Relaxed surfaces of YbHCl (P4/nmm)

Miller indices refer to the conventional cell with roughly a = 3.8 Å, c = 7.0 Å. A slab's termination, or an adsorbate's site, needn't be the most stable one. Unless it was free, the lattice is the bulk crystal's, which may come from another functional.

A (001) slab (4 Cl, 4 H and 4 Yb atoms), relaxed in r2SCAN:
12
Lattice="3.7598 0 0 0 3.7598 0 0 0 26.889" pbc="T T F"
Cl 2.82 2.82 7.533
Yb 0.94 0.94 8.713
H 2.82 0.94 10.019
H 0.94 2.82 10.019
Yb 2.82 2.82 11.333
Cl 0.94 0.94 12.411
Cl 2.82 2.82 14.478
Yb 0.94 0.94 15.556
H 2.82 0.94 16.87
H 0.94 2.82 16.87
Yb 2.82 2.82 18.176
Cl 0.94 0.94 19.356

A (101) slab (10 Cl, 10 H and 10 Yb atoms), relaxed in r2SCAN:
30
Lattice="3.7598 0 0 0 7.8231 0 0 0 31.0726" pbc="T T F"
Cl 2.82 0.845 7.658
H 2.82 5.476 8.053
Yb 0.94 6.785 8.67
Yb 2.82 3.454 9.163
H 0.94 4.581 9.674
Cl 0.94 1.648 10.344
Cl 2.82 6.708 10.86
H 2.82 3.746 11.414
Yb 0.94 4.902 12.02
Yb 2.82 1.708 12.46
H 0.94 2.866 13.086
Cl 0.94 7.666 13.545
Cl 2.82 4.959 14.206
H 2.82 1.953 14.728
Yb 0.94 3.117 15.355
Yb 2.82 7.703 15.718
H 0.94 1.045 16.345
Cl 0.94 5.862 16.866
Cl 2.82 3.155 17.528
H 2.82 0.132 17.987
Yb 0.94 1.289 18.613
Yb 2.82 5.919 19.053
H 0.94 7.075 19.659
Cl 0.94 4.113 20.212
Cl 2.82 1.35 20.728
H 2.82 6.24 21.398
Yb 0.94 7.367 21.91
Yb 2.82 4.036 22.403
H 0.94 5.344 23.02
Cl 0.94 2.152 23.415

A (102) slab (12 Cl, 12 H and 12 Yb atoms), relaxed in r2SCAN:
36
Lattice="3.7598 0 0 0 10.1788 0 0 0 29.1772" pbc="T T F"
H 2.82 9.529 7.629
Cl 2.82 2.32 8.116
Cl 0.94 5.368 8.132
Yb 2.82 7.425 8.223
Yb 0.94 0.374 8.65
H 0.94 8.232 9.01
Yb 2.82 4.382 10.253
H 2.82 6.716 10.261
Cl 2.82 9.706 10.702
Cl 0.94 2.303 10.933
Yb 0.94 7.602 11.235
H 0.94 5.285 11.302
H 2.82 3.897 12.596
Yb 2.82 1.627 12.977
Cl 2.82 6.88 13.208
Yb 0.94 4.754 13.548
Cl 0.94 9.693 13.511
H 0.94 2.515 13.943
H 2.82 1.177 15.234
Yb 2.82 9.117 15.629
Cl 2.82 4.179 15.666
Cl 0.94 6.991 15.969
Yb 0.94 2.065 16.2
H 0.94 9.974 16.581
Yb 2.82 6.27 17.942
H 2.82 8.586 17.876
Cl 2.82 1.39 18.244
Cl 0.94 4.165 18.476
H 0.94 7.155 18.916
Yb 0.94 9.489 18.924
H 2.82 5.64 20.167
Yb 2.82 3.319 20.527
Yb 0.94 6.446 20.954
Cl 2.82 8.503 21.046
Cl 0.94 1.373 21.061
H 0.94 4.342 21.549

A (103) slab (14 Cl, 14 H and 14 Yb atoms), relaxed in r2SCAN:
42
Lattice="3.7598 0 0 0 13.2018 0 0 0 28.2341" pbc="T T F"
Cl 0.94 8.119 7.556
H 2.82 12.367 7.776
Yb 2.82 10.199 8
Cl 2.82 1.986 8.821
H 0.94 10.844 8.907
Yb 0.94 0 8.976
Cl 0.94 4.906 9.454
Yb 2.82 6.988 9.601
H 2.82 9.215 9.905
H 0.94 7.653 10.714
Cl 2.82 12.031 10.829
Yb 0.94 9.916 11.034
Yb 2.82 3.638 11.31
Cl 0.94 1.481 11.632
H 2.82 5.971 11.62
H 0.94 4.341 12.523
Yb 0.94 6.604 12.734
Cl 2.82 8.797 12.796
Yb 2.82 0.494 13.581
H 2.82 2.771 13.561
Cl 0.94 11.514 13.588
Cl 2.82 5.605 14.646
H 0.94 1.146 14.673
Yb 0.94 3.423 14.653
Cl 0.94 8.323 15.438
Yb 2.82 10.515 15.5
H 2.82 12.779 15.711
Cl 2.82 2.437 16.602
H 0.94 11.149 16.614
Yb 0.94 0.279 16.924
Yb 2.82 7.203 17.2
Cl 0.94 5.088 17.405
H 2.82 9.467 17.521
H 0.94 7.905 18.33
Yb 0.94 10.132 18.633
Cl 2.82 12.214 18.78
Yb 2.82 3.917 19.258
H 2.82 6.275 19.327
Cl 0.94 1.932 19.413
Yb 0.94 6.921 20.234
H 0.94 4.753 20.458
Cl 2.82 9 20.678

A (201) slab (18 Cl, 18 H and 18 Yb atoms), relaxed in r2SCAN:
54
Lattice="3.7598 0 0 0 14.2265 0 0 0 31.5574" pbc="T T F"
H 2.82 14.136 7.643
Cl 2.82 9.53 8.187
Yb 0.94 1.041 8.268
Cl 0.94 3.778 8.614
Yb 2.82 12.15 9.188
H 2.82 6.632 9.369
H 0.94 13.363 9.442
Yb 0.94 7.881 9.697
Cl 2.82 1.415 10.228
Yb 2.82 4.726 10.62
Cl 0.94 10.703 10.719
H 0.94 5.956 11.079
H 2.82 12.924 11.324
Yb 0.94 14.183 11.713
Cl 2.82 8.238 11.892
Cl 0.94 3.132 12.355
Yb 2.82 11.168 12.784
H 2.82 5.394 12.952
H 0.94 12.458 13.131
Yb 0.94 6.605 13.329
Cl 2.82 0.583 13.726
Cl 0.94 9.666 14.271
Yb 2.82 3.641 14.479
H 0.94 4.884 14.854
H 2.82 11.991 14.892
Yb 0.94 13.275 15.245
Cl 2.82 7.159 15.49
Cl 0.94 2.099 16.068
Yb 2.82 10.21 16.312
H 2.82 4.374 16.703
H 0.94 11.494 16.666
Yb 0.94 5.618 17.078
Cl 2.82 13.818 17.286
Cl 0.94 8.676 17.831
Yb 2.82 2.654 18.229
H 2.82 11.027 18.426
H 0.94 3.865 18.606
Yb 0.94 12.317 18.774
Cl 2.82 6.127 19.202
Cl 0.94 1.02 19.666
Yb 2.82 9.302 19.845
H 0.94 10.561 20.234
H 2.82 3.302 20.479
Cl 2.82 12.782 20.838
Yb 0.94 4.532 20.937
Cl 0.94 7.843 21.329
Yb 2.82 1.378 21.861
H 2.82 10.122 22.115
H 0.94 2.627 22.188
Yb 0.94 11.335 22.37
Cl 2.82 5.48 22.944
Yb 2.82 8.217 23.289
Cl 0.94 13.955 23.37
H 0.94 9.349 23.915
